Relaxed point defects in RbAsAg2S4 (P3121)

Each is one defect in a periodic cell, named by the atoms that it adds and removes. Nearby atoms may have rearranged, and its site needn't be the most stable one. Unless it was free, the lattice is the bulk crystal's, which may come from another functional.

One S vacancy (Ag18As9Rb9S35), loosely relaxed in r2SCAN+rVV10:
71
Lattice="9.7079 5.6049 0 0 11.2097 0 0 0 16.2273" pbc="T T T"
As 5.566 9.619 0.002
S 1.407 6.001 0.15
S 7.878 5.995 0.143
S 4.655 11.598 0.171
Ag 5.368 6.091 1.14
Ag 8.638 11.707 1.208
Ag 2.159 11.642 1.294
S 1.753 2.853 1.747
S 5.025 8.459 1.764
S 8.222 14.095 1.762
Rb 1.803 8.141 2.717
Rb 8.29 8.06 2.699
Rb 4.992 13.703 2.704
S 6.343 5.484 3.643
S 9.648 11.082 3.644
S 3.164 11.13 3.681
Ag 5.04 9.647 4.196
Ag 8.298 15.26 4.239
Ag 1.706 3.805 4.266
S 7.091 12.948 5.084
S 0.618 1.684 5.188
S 3.817 7.391 5.226
As 5.071 5.619 5.404
As 8.348 11.177 5.384
S 7.092 9.399 5.539
S 3.804 3.841 5.594
S 0.638 9.473 5.593
As 2.068 11.224 5.622
Ag 8.245 7.087 6.428
Ag 1.654 7.243 6.383
Ag 5.39 13.344 6.771
S 6.316 5.766 7.194
S 9.562 11.332 7.185
Rb 1.707 3.02 8.06
Rb 5.014 8.844 8.055
Rb 8.358 14.411 8.084
S 1.844 8.312 8.998
S 8.217 8.298 9.017
S 4.841 13.91 9.051
Ag 5.383 5.081 9.588
Ag 8.563 10.671 9.62
Ag 1.687 10.428 10.104
S 1.39 5.194 10.627
S 7.816 5.222 10.701
S 4.535 10.834 10.662
As 2.339 7.152 10.787
As 8.714 7.218 10.833
As 5.52 12.76 10.811
S 7.7 12.599 10.888
S 1.184 1.381 11.007
S 4.498 6.941 10.961
Ag 9.08 14.708 11.946
Ag 2.59 3.508 11.99
Ag 5.743 9.124 11.958
S 1.634 8.253 12.543
S 8.01 8.286 12.585
S 4.861 13.864 12.559
Rb 9.318 11.238 13.506
Rb 6.08 5.623 13.552
Rb 2.88 11.255 13.581
S 1.574 3 14.415
S 4.83 8.602 14.437
S 8.069 14.209 14.413
Ag 2.622 7.72 15.103
Ag 9.066 7.723 15.076
Ag 5.885 13.29 15.106
S 4.477 4.196 16.059
S 1.253 9.83 16.067
S 7.736 9.832 16.077
As 2.303 4.009 16.213
As 8.793 15.224 16.214

One S vacancy (Ag18As9Rb9S35, charge -2), loosely relaxed in r2SCAN+rVV10:
71
Lattice="9.7079 5.6049 0 0 11.2097 0 0 0 16.2273" pbc="T T T"
As 2.288 3.962 0.005
As 5.565 9.605 0.005
S 1.415 5.969 0.137
S 7.862 5.99 0.125
S 4.654 11.585 0.178
Ag 5.321 6.098 1.051
Ag 8.679 11.687 1.221
Ag 2.146 11.6 1.348
S 8.206 14.077 1.741
S 1.761 2.83 1.791
S 5.061 8.444 1.778
Rb 8.292 8.039 2.688
Rb 1.855 8.075 2.678
Rb 5.002 13.675 2.749
S 6.202 5.531 3.599
S 9.667 11.076 3.645
S 3.162 11.116 3.664
Ag 8.189 15.435 4.114
Ag 4.985 9.59 4.287
Ag 1.678 3.768 4.351
S 7.145 12.96 5.123
S 0.575 1.647 5.175
S 3.748 7.373 5.299
S 0.534 9.426 5.278
As 5.009 5.621 5.43
As 8.388 11.176 5.41
S 7.115 9.391 5.523
S 3.802 3.803 5.634
As 1.985 11.111 5.606
Ag 8.214 7.03 6.416
Ag 1.618 7.419 6.723
Ag 5.515 13.374 6.846
S 6.307 5.705 7.188
S 9.616 11.268 7.207
Rb 5.177 8.789 8.12
Rb 8.553 14.503 8.099
Rb 1.745 2.805 8.185
S 2.145 9.299 8.274
S 8.259 8.243 9.065
S 4.918 13.952 9.102
Ag 5.311 5.132 9.647
Ag 8.784 10.606 9.756
Ag 1.536 10.58 10.104
As 2.151 7.239 10.543
S 4.526 10.88 10.624
S 1.443 5.039 10.699
S 7.76 5.211 10.774
S 7.788 12.6 10.846
As 5.609 12.732 10.826
As 8.656 7.208 10.928
S 4.35 6.94 10.96
S 1.082 1.39 11.299
Ag 5.557 9.009 11.842
Ag 9.23 14.819 11.913
Ag 2.747 3.504 12.036
S 1.64 8.215 12.564
S 7.859 8.319 12.616
S 4.949 13.806 12.61
Rb 5.976 5.618 13.526
Rb 9.374 11.231 13.46
Rb 2.898 11.176 13.572
S 1.584 2.941 14.441
S 8.064 14.226 14.393
S 4.81 8.589 14.458
Ag 2.525 7.701 14.958
Ag 9 7.733 14.988
Ag 5.94 13.225 15.117
S 4.468 4.135 16.075
S 1.237 9.816 16.095
S 7.737 9.837 16.072
As 8.774 15.213 16.198

One S vacancy (Ag18As9Rb9S35, charge -1, atomic moments summing to 0.7 μB), loosely relaxed in r2SCAN+rVV10:
71
Lattice="9.7079 5.6049 0 0 11.2097 0 0 0 16.2273" pbc="T T T"
As 5.561 9.63 0.01
S 7.866 5.998 0.137
S 1.397 6.007 0.158
S 4.674 11.621 0.165
Ag 5.34 6.109 1.145
Ag 8.62 11.722 1.194
Ag 2.171 11.65 1.271
S 1.742 2.852 1.748
S 5.019 8.478 1.781
S 8.215 14.104 1.757
Rb 8.282 8.062 2.694
Rb 1.787 8.152 2.719
Rb 4.989 13.717 2.688
S 6.341 5.505 3.624
S 9.623 11.089 3.624
S 3.145 11.144 3.678
Ag 1.699 3.845 4.25
Ag 5.016 9.659 4.21
Ag 8.28 15.257 4.232
S 7.071 12.954 5.049
S 0.606 1.701 5.176
S 3.807 7.413 5.222
As 5.067 5.639 5.386
As 8.33 11.189 5.371
S 3.803 3.864 5.539
S 7.077 9.41 5.534
S 0.616 9.477 5.591
As 2.039 11.229 5.616
Ag 8.243 7.118 6.441
Ag 1.651 7.236 6.4
Ag 5.439 13.355 6.775
S 6.31 5.782 7.174
S 9.526 11.352 7.176
Rb 1.694 3.062 8.051
Rb 5.003 8.846 8.09
Rb 8.34 14.414 8.122
S 1.816 8.257 9
S 8.219 8.318 9.013
S 4.758 13.925 8.975
Ag 5.334 5.03 9.577
Ag 8.531 10.677 9.656
Ag 1.786 10.384 10.19
S 1.403 5.157 10.652
S 7.807 5.233 10.711
S 4.376 10.696 10.706
As 2.356 7.109 10.785
As 8.71 7.219 10.829
As 5.55 12.686 10.786
S 4.514 6.897 10.941
S 7.877 12.644 10.924
S 1.171 1.372 11.003
Ag 9.148 14.711 11.882
Ag 2.658 3.505 11.956
Ag 5.739 9.12 11.961
S 1.683 8.234 12.548
S 7.998 8.29 12.583
S 4.874 13.873 12.576
Rb 6.064 5.609 13.537
Rb 9.32 11.238 13.496
Rb 2.888 11.273 13.584
S 1.562 3.01 14.416
S 8.087 14.221 14.398
S 4.83 8.604 14.454
Ag 9.052 7.717 15.05
Ag 5.842 13.305 14.985
Ag 2.606 7.716 15.078
S 4.463 4.207 16.075
S 1.25 9.831 16.071
S 7.733 9.831 16.083
As 2.289 4.012 16.212
As 8.784 15.227 16.2

One S vacancy (Ag18As9Rb9S35, charge +1, atomic moments summing to 0.7 μB), loosely relaxed in r2SCAN+rVV10:
71
Lattice="9.7079 5.6049 0 0 11.2097 0 0 0 16.2273" pbc="T T T"
S 1.393 5.984 0.143
S 7.887 6 0.153
S 4.67 11.604 0.169
Ag 5.372 6.095 1.101
Ag 8.61 11.729 1.194
Ag 2.173 11.65 1.258
S 1.736 2.837 1.735
S 5.023 8.457 1.762
S 8.25 14.112 1.79
Rb 1.819 8.104 2.697
Rb 8.271 8.063 2.694
Rb 4.997 13.723 2.689
S 6.318 5.475 3.649
S 9.63 11.086 3.642
S 3.133 11.155 3.659
Ag 1.695 3.781 4.217
Ag 5.034 9.669 4.163
Ag 8.21 15.214 4.309
S 7.048 12.936 5.093
S 0.6 1.671 5.205
S 3.822 7.424 5.242
As 5.054 5.635 5.412
As 8.33 11.171 5.38
S 3.77 3.866 5.601
S 0.607 9.428 5.55
S 7.074 9.396 5.55
As 2.014 11.183 5.575
Ag 1.66 7.21 6.399
Ag 8.247 7.104 6.505
Ag 5.375 13.397 6.801
S 6.31 5.745 7.196
S 9.537 11.344 7.183
Rb 1.702 3.031 8.074
Rb 5.013 8.854 8.068
Rb 8.37 14.404 8.097
S 1.838 8.316 8.986
S 8.208 8.304 9.003
S 4.816 13.929 9.067
Ag 5.388 5.092 9.604
Ag 8.547 10.672 9.631
Ag 1.709 10.461 10.041
S 1.393 5.201 10.599
S 4.55 10.83 10.65
S 7.814 5.211 10.683
As 2.341 7.156 10.783
As 8.711 7.207 10.816
As 5.521 12.765 10.813
S 4.499 6.96 10.948
S 7.702 12.623 10.874
S 1.185 1.387 10.985
Ag 9.115 14.734 11.934
Ag 2.591 3.519 11.984
Ag 5.755 9.122 11.953
S 1.642 8.244 12.543
S 8.025 8.285 12.564
S 4.865 13.868 12.56
Rb 6.084 5.625 13.541
Rb 9.322 11.24 13.488
Rb 2.887 11.248 13.567
S 1.568 2.978 14.406
S 4.83 8.599 14.436
S 8.097 14.21 14.424
Ag 2.626 7.71 15.113
Ag 9.032 7.744 15.059
Ag 5.896 13.293 15.08
S 4.476 4.184 16.046
S 1.268 9.827 16.075
S 7.735 9.842 16.072
As 2.304 4.003 16.191
As 5.567 9.622 16.224
As 8.802 15.233 16.224

One S vacancy (Ag18As9Rb9S35, charge +2), loosely relaxed in r2SCAN+rVV10:
71
Lattice="9.7079 5.6049 0 0 11.2097 0 0 0 16.2273" pbc="T T T"
As 5.576 9.62 0.005
S 7.871 6.011 0.13
S 1.401 5.98 0.2
S 4.682 11.612 0.169
Ag 2.194 11.652 1.1
Ag 8.465 11.801 1.061
Ag 5.34 6.123 1.242
S 1.793 2.8 1.726
S 5.028 8.507 1.805
S 8.248 14.137 1.781
Rb 8.208 8.036 2.696
Rb 1.82 8.119 2.685
Rb 5.04 13.707 2.733
S 9.494 11.274 3.644
S 6.213 5.522 3.674
S 3.158 11.116 3.661
Ag 1.331 3.758 3.988
Ag 8.168 15.395 4.28
Ag 4.918 9.489 4.367
S 3.751 7.314 5.249
S 0.604 1.811 5.307
S 6.998 13.058 5.331
As 1.862 11.212 5.403
As 8.262 11.262 5.437
As 4.883 5.384 5.479
S 0.563 9.466 5.529
S 7.069 9.428 5.581
Ag 1.732 7.249 6.628
Ag 8.21 7.25 6.669
Ag 5.091 12.49 6.724
S 6.345 5.686 7.14
S 3.044 11.305 7.247
S 9.532 11.36 7.217
Rb 1.924 3.239 8.034
Rb 5.042 8.673 8.105
Rb 8.315 14.402 8.138
S 1.788 8.316 9.039
S 8.301 8.342 9.01
S 5.067 13.935 9.002
Ag 5.453 5.14 9.514
Ag 8.59 10.712 9.643
Ag 2.079 10.652 9.754
S 1.402 5.196 10.647
S 4.649 10.824 10.631
S 7.887 5.243 10.694
As 2.342 7.15 10.812
As 8.825 7.209 10.823
As 5.575 12.797 10.809
S 1.287 1.428 10.95
S 4.51 6.93 10.961
S 7.749 12.603 10.979
Ag 9.153 14.728 11.941
Ag 2.622 3.514 11.999
Ag 5.782 9.064 11.98
S 1.674 8.231 12.585
S 8.102 8.292 12.565
S 4.891 13.87 12.571
Rb 6.107 5.63 13.537
Rb 2.893 11.235 13.523
Rb 9.366 11.23 13.53
S 1.634 2.998 14.425
S 8.093 14.219 14.406
S 4.837 8.59 14.452
Ag 2.641 7.655 15.106
Ag 9.14 7.674 15.057
Ag 5.91 13.294 15.09
S 1.26 9.79 16.026
S 4.521 4.216 16.093
S 7.75 9.8 16.065
As 2.349 4.027 16.213
As 8.797 15.252 16.203
